Relaxed structures: Fm-3m Li2S(110) on I-42d ZnSiAs2(101)

3 cells of Li2S(110) on 2 of ZnSiAs2(101), with [001] along [010]; the film is strained by +2.1% and −1.2% in the plane and −0.1% along its normal. The learned potential PET-MAD placed the film on the substrate, for up to three pairs of terminations. DFT then relaxed up to 6 Å on each side of the interface, with the rest of the substrate held and the rest of the film rigid, and the same atoms of each slab alone.

The interface (40 As, 54 Li, 27 S, 20 Si and 20 Zn atoms), relaxed in r2SCAN+rVV10:
161
Lattice="5.5918 0 0 0 12.2522 0 0 0 56" pbc="T T F"
As 1.811 1.494 6.692
Zn 0.092 0.059 7.207
Zn 0.426 3.081 7.924
As 1.569 5.228 8.094
As 4.024 11.009 8.183
Si 2.779 0.737 8.706
As 1.378 8.838 9.14
Si 0.317 6.821 9.227
As 4.142 2.592 9.385
Si 2.823 4.456 9.952
Si 5.558 10.576 9.971
As 1.399 0.14 10.561
As 4.135 6.328 10.597
Zn 0.024 2.031 11.244
Zn 2.725 8.251 11.176
As 1.479 3.9 11.836
As 4.254 10.025 11.858
Zn 0 5.745 12.468
Zn 2.796 11.871 12.468
As 4.194 1.502 13.153
As 1.398 7.628 13.153
Si 2.796 3.32 13.712
Si 0 9.446 13.712
As 4.123 5.171 14.334
As 1.327 11.297 14.334
Si 0 0.895 14.956
Si 2.796 7.021 14.956
As 1.398 2.713 15.515
As 4.194 8.84 15.515
Zn 0 4.596 16.2
Zn 2.796 10.722 16.2
As 4.264 0.321 16.822
As 1.468 6.447 16.822
Zn 2.796 2.171 17.444
Zn 0 8.297 17.444
As 4.194 4.054 18.128
As 1.398 10.18 18.128
Si 2.796 5.872 18.688
Si 0 11.998 18.688
As 1.327 1.597 19.309
As 4.123 7.723 19.309
Si 0 3.447 19.931
Si 2.796 9.573 19.931
As 1.398 5.266 20.491
As 4.194 11.392 20.491
Zn 2.796 1.022 21.175
Zn 0 7.148 21.175
As 4.264 2.873 21.797
As 1.468 8.999 21.797
Zn 2.796 4.723 22.419
Zn 0 10.849 22.419
As 1.398 0.48 23.104
As 4.194 6.606 23.104
Si 0 2.298 23.663
Si 2.796 8.424 23.663
As 1.327 4.149 24.285
As 4.123 10.275 24.285
Si 0 5.999 24.907
Si 2.796 12.125 24.907
As 4.194 1.691 25.466
As 1.398 7.817 25.466
Zn 2.805 3.572 26.134
Zn 0.021 9.719 26.115
As 1.457 11.582 26.739
As 4.287 5.397 26.798
Zn 2.803 7.235 27.367
Zn 5.524 1.103 27.468
As 4.155 9.158 27.946
As 1.341 3.022 28.077
Si 2.787 10.997 28.574
Si 0.022 4.895 28.707
As 1.395 6.705 29.269
As 4.172 0.464 29.503
Si 3.092 2.478 29.461
Si 0.009 8.591 29.702
As 1.189 10.582 30.233
As 4.32 4.116 30.576
Zn 2.898 6.104 31.137
As 4.52 7.915 31.597
Zn 2.737 9.431 31.582
Li 0.557 3.594 33.078
Li 0.609 11.813 33.219
S 1.941 1.596 33.332
Li 3.24 3.599 33.341
S 1.958 5.687 33.341
Li 0.535 7.742 33.488
Li 3.18 11.867 33.578
Li 3.243 7.736 33.728
S 1.931 9.781 33.727
Li 0.574 1.617 35.297
Li 3.337 1.639 35.345
S 4.757 3.636 35.281
Li 0.551 5.639 35.36
Li 3.376 5.625 35.386
S 4.756 11.832 35.355
S 4.766 7.693 35.512
Li 0.49 9.778 35.542
Li 3.407 9.78 35.55
S 1.955 1.609 37.389
Li 0.553 3.624 37.365
Li 3.357 3.626 37.376
S 1.957 5.654 37.389
Li 0.582 7.694 37.443
Li 3.337 7.694 37.44
Li 0.565 11.847 37.396
Li 3.344 11.845 37.4
S 1.955 9.776 37.465
Li 0.556 1.595 39.413
Li 3.357 1.595 39.413
S 4.752 3.637 39.413
Li 0.556 5.679 39.413
Li 3.357 5.679 39.413
S 4.752 7.721 39.413
Li 0.556 9.763 39.413
Li 3.357 9.764 39.413
S 4.752 11.806 39.413
S 1.956 1.595 41.413
Li 0.561 3.638 41.413
Li 3.352 3.637 41.413
S 1.956 5.679 41.413
Li 0.561 7.721 41.413
Li 3.352 7.721 41.413
S 1.956 9.764 41.413
Li 0.561 11.806 41.413
Li 3.352 11.805 41.413
Li 0.556 1.595 43.413
Li 3.357 1.595 43.413
S 4.752 3.637 43.413
Li 0.556 5.679 43.413
Li 3.357 5.679 43.413
S 4.752 7.721 43.413
Li 0.556 9.763 43.413
Li 3.357 9.764 43.413
S 4.752 11.806 43.413
S 1.955 1.596 45.386
Li 0.567 3.637 45.402
Li 3.344 3.638 45.402
S 1.955 5.68 45.386
Li 0.567 7.721 45.402
Li 3.344 7.722 45.402
S 1.955 9.764 45.386
Li 0.567 11.805 45.402
Li 3.344 11.806 45.402
Li 0.563 1.595 47.39
Li 3.336 1.595 47.393
S 4.749 3.637 47.425
Li 0.563 5.679 47.39
Li 3.336 5.679 47.393
S 4.749 7.721 47.425
Li 0.563 9.763 47.39
Li 3.336 9.763 47.393
S 4.749 11.806 47.425
Li 0.705 3.639 49.282
Li 3.197 3.638 49.283
Li 0.705 7.723 49.282
Li 3.197 7.722 49.283
Li 0.705 11.807 49.282
Li 3.197 11.806 49.283
S 1.952 1.595 49.365
S 1.952 5.679 49.365
S 1.952 9.763 49.365

The strained slab of Fm-3m Li2S(110) alone (54 Li and 27 S atoms), relaxed in r2SCAN+rVV10:
81
Lattice="5.5918 0 0 0 12.2522 0 0 0 30.24" pbc="T T F"
S 1.95 1.591 7.169
Li 0.7 3.635 7.243
S 1.951 5.675 7.17
Li 3.197 7.718 7.25
S 1.95 9.758 7.17
Li 3.197 11.801 7.249
Li 3.194 3.635 7.26
Li 0.704 7.719 7.254
Li 0.704 11.803 7.255
Li 0.563 1.594 9.142
Li 3.34 1.587 9.139
S 4.749 3.633 9.108
Li 0.563 5.673 9.142
Li 3.339 5.675 9.139
S 4.748 7.718 9.109
Li 0.561 9.759 9.143
Li 3.34 9.758 9.139
S 4.747 11.802 9.109
S 1.954 1.591 11.146
Li 0.565 3.635 11.132
Li 3.343 3.632 11.129
S 1.954 5.676 11.146
Li 0.563 7.718 11.129
Li 3.343 7.717 11.131
S 1.954 9.76 11.146
Li 0.564 11.801 11.13
Li 3.342 11.801 11.131
Li 0.555 1.591 13.119
Li 3.355 1.591 13.119
S 4.751 3.633 13.119
Li 0.555 5.675 13.119
Li 3.355 5.675 13.119
S 4.751 7.717 13.119
Li 0.555 9.759 13.119
Li 3.355 9.759 13.119
S 4.751 11.801 13.119
S 1.955 1.591 15.119
Li 0.559 3.633 15.119
Li 3.351 3.633 15.119
S 1.955 5.675 15.119
Li 0.559 7.717 15.119
Li 3.351 7.717 15.119
S 1.955 9.759 15.119
Li 0.559 11.801 15.119
Li 3.351 11.801 15.119
Li 0.555 1.591 17.119
Li 3.355 1.591 17.119
S 4.751 3.633 17.119
Li 0.555 5.675 17.119
Li 3.355 5.675 17.119
S 4.751 7.717 17.119
Li 0.555 9.759 17.119
Li 3.355 9.759 17.119
S 4.751 11.801 17.119
S 1.954 1.591 19.093
Li 0.565 3.633 19.108
Li 3.343 3.634 19.108
S 1.954 5.675 19.093
Li 0.565 7.717 19.108
Li 3.343 7.718 19.108
S 1.954 9.759 19.093
Li 0.565 11.801 19.108
Li 3.343 11.802 19.108
Li 0.562 1.591 21.096
Li 3.335 1.591 21.1
S 4.748 3.633 21.131
Li 0.562 5.675 21.096
Li 3.335 5.675 21.1
S 4.748 7.717 21.131
Li 0.562 9.759 21.096
Li 3.335 9.759 21.1
S 4.748 11.801 21.131
Li 0.704 3.635 22.989
Li 3.196 3.633 22.989
Li 0.704 7.719 22.989
Li 3.196 7.718 22.989
Li 0.704 11.803 22.989
Li 3.196 11.802 22.989
S 1.95 1.591 23.071
S 1.95 5.675 23.071
S 1.95 9.759 23.071
